Relaxed surfaces of Cs2Ga7Te (P63mc)

Miller indices refer to the conventional cell with roughly a = 6.6 Å, c = 30.5 Å. A slab's termination, or an adsorbate's site, needn't be the most stable one. Unless it was free, the lattice is the bulk crystal's, which may come from another functional.

A (10-11) slab (16 Cs, 56 Ga and 8 Te atoms), relaxed in r2SCAN+rVV10 with the first 30 atoms held:
80
Lattice="6.603 0 0 3.3015 30.8644 0 0 0 27.9307" pbc="T T F"
Cs 6.603 27.955 12.026
Ga 3.301 18.003 12.089
Ga 4.615 21.926 12.057
Ga 8.591 21.926 12.057
Ga 1.987 5.295 12.8
Ga 4.616 5.295 12.8
Ga 6.603 23.466 12.76
Cs 3.301 1.583 12.873
Ga 6.603 3.609 12.911
Ga 1.346 8.001 12.934
Ga 5.257 8.001 12.934
Cs 6.603 12.346 12.962
Ga 6.603 20.691 12.991
Cs 3.301 25.569 13.516
Cs 6.603 16.839 13.809
Ga 6.603 6.104 14.121
Ga 3.301 8.846 14.242
Ga 3.301 21.504 14.293
Te 3.301 30.292 14.406
Ga 3.301 18.739 14.512
Te 3.301 11.413 14.726
Ga 6.603 2.041 14.899
Ga 3.301 4.873 15.038
Ga 5.288 20.269 15.228
Ga 7.918 20.269 15.228
Ga 6.603 24.102 15.179
Cs 3.301 14.953 15.394
Te 6.603 26.669 15.663
Ga 4.647 22.838 16.09
Ga 8.559 22.838 16.09
Cs 3.301 17.927 8.181
Ga 6.603 22.272 8.743
Ga 6.603 19.525 8.758
Ga 6.603 5.891 8.878
Te 6.603 12.38 8.929
Te 3.301 0.529 8.972
Ga 6.603 10.006 9.408
Ga 4.522 21.174 9.559
Ga 8.684 21.174 9.559
Ga 3.301 2.891 9.753
Cs 6.603 15.925 9.879
Ga 3.301 25.172 9.998
Te 3.301 27.637 10.248
Cs 6.603 0.452 10.413
Ga 5.304 23.794 10.377
Ga 7.901 23.794 10.377
Ga 1.289 4.141 10.548
Ga 5.314 4.141 10.548
Ga 2.084 6.652 10.565
Ga 4.519 6.652 10.565
Ga 6.603 8.02 10.691
Cs 3.301 10.766 10.871
Ga 5.289 19.321 11.197
Ga 7.917 19.321 11.197
Te 3.301 15.347 11.628
Cs 6.603 9.606 16.101
Ga 1.953 3.029 16.239
Ga 4.65 3.029 16.239
Cs 6.603 30.297 16.167
Ga 3.301 7.433 16.348
Ga 1.305 5.731 16.376
Ga 5.298 5.731 16.376
Ga 2.014 18.403 16.935
Ga 4.589 18.403 16.935
Te 6.603 14.349 17.171
Ga 6.603 16.954 17.28
Cs 3.301 26.248 17.285
Ga 5.358 20.908 17.749
Ga 7.848 20.908 17.749
Cs 3.301 12.235 18.39
Cs 6.603 0.793 18.486
Ga 1.224 4.245 18.515
Ga 5.379 4.245 18.515
Ga 1.622 7.285 18.546
Ga 4.981 7.285 18.546
Ga 3.301 22.578 18.5
Ga 3.301 2.602 18.599
Ga 3.301 19.762 18.82
Cs 6.603 24.086 19.081
Ga 3.301 5.448 19.265

A (20-21) slab (32 Cs, 112 Ga and 16 Te atoms), relaxed in r2SCAN+rVV10 with the first 66 atoms held:
160
Lattice="6.603 0 0 3.3015 60.9291 0 0 0 30.1617" pbc="T T F"
Ga 6.603 49.509 12.709
Ga 1.987 21.859 12.78
Ga 4.616 21.859 12.78
Ga 6.603 10.393 12.851
Ga 3.301 55.01 12.874
Ga 3.301 7.652 12.984
Cs 3.301 31.858 12.96
Te 6.603 12.994 13.096
Cs 6.603 16.581 13.434
Ga 1.346 24.496 13.4
Ga 5.257 24.496 13.4
Ga 3.301 52.268 13.359
Cs 6.603 57.174 13.432
Te 3.301 1.03 13.883
Ga 6.603 6.51 14.01
Ga 3.301 3.678 14.133
Cs 3.301 43.957 14.101
Ga 1.358 20.048 14.549
Ga 5.245 20.048 14.549
Ga 4.647 39.627 14.473
Ga 8.559 39.627 14.473
Cs 3.301 48.508 14.53
Cs 6.603 28.68 14.575
Ga 5.288 36.92 14.59
Ga 7.918 36.92 14.59
Ga 6.603 53.199 14.581
Cs 3.301 11.343 14.855
Ga 3.301 35.252 14.855
Ga 6.603 9.113 14.999
Cs 6.603 33.231 15.004
Ga 6.603 50.465 15.054
Ga 1.988 7.439 15.249
Ga 4.615 7.439 15.249
Ga 1.988 22.679 15.162
Ga 4.615 22.679 15.162
Ga 3.301 55.867 15.223
Te 3.301 16.128 15.306
Ga 1.358 4.74 15.36
Ga 5.245 4.74 15.36
Te 3.301 58.467 15.468
Ga 3.301 18.776 15.556
Ga 4.616 52.055 15.626
Ga 8.59 52.055 15.626
Ga 6.603 24.277 15.721
Ga 6.603 40.59 15.698
Cs 6.603 1.125 15.807
Ga 3.301 37.848 15.83
Te 6.603 43.19 15.943
Ga 6.603 21.536 16.206
Ga 5.257 54.692 16.247
Ga 7.949 54.692 16.247
Cs 3.301 26.441 16.279
Cs 6.603 46.777 16.281
Te 3.301 31.226 16.73
Cs 6.603 13.224 16.947
Ga 6.603 36.707 16.856
Ga 3.301 33.874 16.979
Ga 1.346 8.894 17.319
Ga 5.257 8.894 17.319
Ga 1.987 6.187 17.436
Ga 4.616 6.187 17.436
Cs 6.603 17.775 17.376
Ga 3.301 22.466 17.427
Ga 5.245 50.245 17.395
Ga 7.961 50.245 17.395
Cs 6.603 58.876 17.422
Ga 3.301 7.238 8.372
Te 6.603 1.603 8.528
Cs 6.603 49.022 8.841
Ga 6.603 4.057 8.947
Ga 3.301 53.478 8.945
Cs 6.603 11.553 9.146
Ga 3.301 9.913 9.205
Ga 3.301 50.711 9.222
Ga 1.23 8.116 9.483
Ga 5.373 8.116 9.483
Ga 1.985 5.389 9.623
Ga 4.618 5.389 9.623
Te 6.603 58.893 9.727
Ga 5.376 52.401 9.84
Ga 7.83 52.401 9.84
Cs 3.301 1.681 9.942
Ga 6.603 56.425 9.942
Te 3.301 43.617 10.084
Ga 4.607 55.089 10.487
Ga 8.599 55.089 10.487
Ga 3.301 37.153 10.629
Cs 3.301 47.231 10.708
Ga 3.301 41.298 10.779
Cs 3.301 59.285 11.309
Cs 3.301 13.066 11.436
Te 6.603 31.77 11.381
Ga 1.995 9.448 11.609
Ga 4.608 9.448 11.609
Ga 1.3 6.786 11.71
Ga 5.303 6.786 11.71
Cs 3.301 18.623 11.651
Ga 4.61 50.72 11.688
Ga 8.596 50.72 11.688
Ga 6.603 22.992 11.755
Ga 6.603 34.225 11.8
Ga 3.301 5.072 12.002
Ga 6.603 20.146 12.11
Ga 5.385 38.065 12.238
Ga 7.821 38.065 12.238
Ga 3.301 39.439 12.239
Cs 6.603 42.184 12.162
Cs 6.603 2.948 12.345
Ga 5.302 53.331 12.264
Ga 7.904 53.331 12.264
Ga 2.013 35.561 12.449
Ga 4.59 35.561 12.449
Te 6.603 46.816 12.497
Te 3.301 28.304 12.783
Ga 3.301 25.846 12.864
Cs 3.301 41.522 17.458
Ga 6.603 4.382 17.777
Ga 3.301 19.761 17.925
Ga 6.603 39.38 17.919
Cs 3.301 2.849 17.952
Ga 3.301 48.792 17.961
Ga 3.301 10.14 18.098
Ga 6.603 25.153 18.095
Ga 4.606 37.699 18.112
Ga 8.6 37.699 18.112
Te 3.301 46.218 18.108
Ga 4.543 52.893 18.078
Ga 8.663 52.893 18.078
Ga 5.248 34.996 18.226
Ga 7.958 34.996 18.226
Ga 1.298 21.403 18.532
Ga 5.304 21.403 18.532
Te 6.603 27.804 18.473
Cs 6.603 31.433 18.486
Te 3.301 12.551 18.629
Ga 6.603 7.11 18.669
Ga 6.603 54.625 18.678
Ga 2.002 23.998 19.117
Ga 4.601 23.998 19.117
Ga 6.603 51.763 19.08
Cs 3.301 56.203 19.064
Cs 3.301 16.097 19.449
Cs 6.603 44.065 19.554
Cs 3.301 27.527 20.018
Ga 4.938 39.471 20.12
Ga 8.268 39.471 20.12
Ga 1.985 19.666 20.344
Ga 4.618 19.666 20.344
Ga 2.078 36.424 20.381
Ga 4.525 36.424 20.381
Ga 6.603 34.798 20.615
Cs 3.301 32.978 20.682
Ga 6.603 18.248 20.842
Te 6.603 15.767 20.887
Ga 1.229 22.315 20.966
Ga 5.374 22.315 20.966
Ga 6.603 37.693 21.004
Ga 3.301 24.027 21.57
Ga 3.301 21.257 21.902
Cs 6.603 25.628 21.935

A (11-23) slab (32 Cs, 112 Ga and 16 Te atoms), relaxed in r2SCAN+rVV10 with the first 80 atoms held:
160
Lattice="11.4367 0 0 5.7183 31.9063 0 0 0 31.4658" pbc="T T F"
Ga 7.963 2.064 12.709
Ga 8.754 6.588 12.771
Ga 9.531 23.656 12.814
Ga 8.772 19.677 12.898
Ga 6.841 17.926 12.988
Te 11.437 13.862 13.089
Ga 11.825 3.619 13.217
Cs 7.624 14.124 13.174
Ga 6.477 20.666 13.22
Cs 5.718 24.734 13.166
Ga 7.235 4.608 13.54
Ga 14.49 19.468 13.537
Te 9.531 26.139 13.625
Cs 3.812 15.606 13.658
Ga 14.12 22.219 13.76
Cs 13.343 26.701 13.808
Ga 11.437 16.39 13.914
Ga 12.195 20.457 13.861
Ga 10.315 1.642 14
Ga 11.084 6.171 14.05
Ga 9.192 17.505 14.278
Ga 8.401 22.029 14.34
Ga 1.906 7.191 14.383
Ga 2.665 3.211 14.467
Ga 4.596 1.46 14.557
Cs 5.718 8.268 14.735
Te 5.718 29.303 14.658
Cs 9.531 29.564 14.744
Ga 4.96 4.201 14.789
Ga 5.33 19.06 14.786
Ga 8.383 3.002 15.106
Ga 9.92 20.049 15.109
Te 1.906 9.674 15.194
Cs 13.343 31.046 15.228
Ga 8.754 5.753 15.329
Ga 10.678 3.991 15.43
Cs 9.531 10.235 15.378
Ga 5.718 31.831 15.484
Ga 6.841 17.083 15.569
Ga 6.071 21.611 15.62
Ga 2.244 1.039 15.848
Ga 3.035 5.563 15.91
Ga 14.49 18.652 16.036
Ga 15.249 22.632 15.953
Ga 12.559 16.901 16.126
Te 5.718 12.837 16.227
Cs 13.343 13.099 16.313
Cs 11.437 23.709 16.305
Ga 6.107 2.594 16.356
Ga 12.195 19.641 16.358
Ga 1.517 3.584 16.679
Ga 8.772 18.443 16.675
Cs 9.531 14.581 16.797
Te 15.249 25.115 16.764
Ga 8.401 21.194 16.899
Cs 7.624 25.676 16.947
Ga 6.477 19.432 16.999
Ga 4.596 0.617 17.138
Ga 5.718 15.365 17.053
Ga 5.366 5.146 17.189
Ga 3.474 16.48 17.417
Ga 7.624 6.166 17.522
Ga 14.12 21.004 17.479
Ga 8.383 2.186 17.605
Ga 10.315 0.436 17.695
Te 11.437 28.278 17.797
Ga 10.678 3.176 17.927
Cs 11.437 7.244 17.874
Ga 11.049 18.035 17.925
Cs 15.249 28.539 17.882
Ga 2.665 1.978 18.244
Ga 4.201 19.024 18.248
Te 7.624 8.649 18.333
Cs 7.624 30.021 18.366
Ga 3.035 4.728 18.468
Cs 3.812 9.21 18.516
Ga 4.96 2.966 18.568
Ga 11.437 30.806 18.622
Ga 12.559 16.058 18.708
Ga 11.789 20.587 18.758
Ga 4.639 3.401 8.112
Ga 2.56 5.087 8.383
Te 16.856 31.532 8.379
Cs 7.411 0.886 8.838
Ga 4.717 6.144 8.875
Ga 11.612 1.726 9.594
Ga 2.333 2.93 9.63
Ga 2.848 7.886 9.617
Ga 12.478 18.867 9.684
Cs 13.41 15.273 9.775
Ga 14.674 20.612 9.838
Ga 6.246 4.549 9.987
Te 5.679 14.86 10.098
Ga 1.291 5.782 10.372
Ga 12.463 21.487 10.441
Cs 9.344 16.68 10.458
Ga 4.616 2.656 10.905
Ga 5.227 7.252 11.016
Ga 5.385 17.16 11.123
Ga 8.341 4.281 11.205
Ga 3.335 18.511 11.179
Ga 14.255 23.336 11.18
Ga 10.228 2.553 11.462
Ga 10.657 5.291 11.571
Ga 10.855 20.025 11.632
Cs 15.339 30.541 11.604
Ga 7.35 8.251 11.661
Cs 11.377 9.249 11.694
Te 11.629 30.289 11.743
Cs 7.961 31.667 11.821
Ga 2.61 4.051 11.946
Cs 4.053 10.981 11.937
Te 7.824 10.699 11.961
Ga 4.394 21.188 11.989
Ga 2.993 6.738 12.166
Ga 4.975 4.979 12.276
Ga 5.769 0.918 12.387
Ga 12.496 18.132 12.431
Ga 11.809 22.697 12.495
Ga 8.715 4.503 19.045
Ga 7.983 0.028 19.12
Ga 9.524 21.644 19.14
Ga 8.779 17.651 19.177
Cs 5.87 22.642 19.217
Ga 6.797 15.908 19.27
Te 11.537 11.887 19.398
Ga 0.525 1.53 19.54
Ga 6.426 18.565 19.469
Cs 7.761 12.055 19.602
Cs 13.256 23.949 19.714
Ga 7.078 2.602 19.847
Ga 11.103 14.372 19.851
Ga 3.113 17.347 19.944
Ga 14.04 20.05 20.017
Cs 3.63 13.648 20.095
Te 9.448 24.162 20.133
Ga 1.554 5.371 20.345
Ga 12.151 18.294 20.264
Ga 16.176 31.313 20.265
Ga 10.949 3.965 20.394
Ga 9.033 15.502 20.621
Ga 8.412 19.939 20.587
Cs 5.591 5.955 20.946
Ga 8.967 1.378 21.079
Ga 5.249 16.966 21.204
Cs 10.883 27.402 21.301
Te 2.096 7.576 21.47
Ga 9.996 18.016 21.451
Cs 9.82 7.496 21.645
Ga 8.654 3.888 21.755
Ga 6.644 14.785 21.841
Ga 4.136 20.877 21.776
Ga 6.178 19.466 21.886
Ga 11.256 1.961 22.129
Cs 11.588 21.303 22.595
Ga 8.123 16.755 22.657
Te 15.106 23.166 22.82
Ga 8.47 19.287 23.333
Cs 7.316 22.755 23.278
Ga 5.924 17.544 23.728
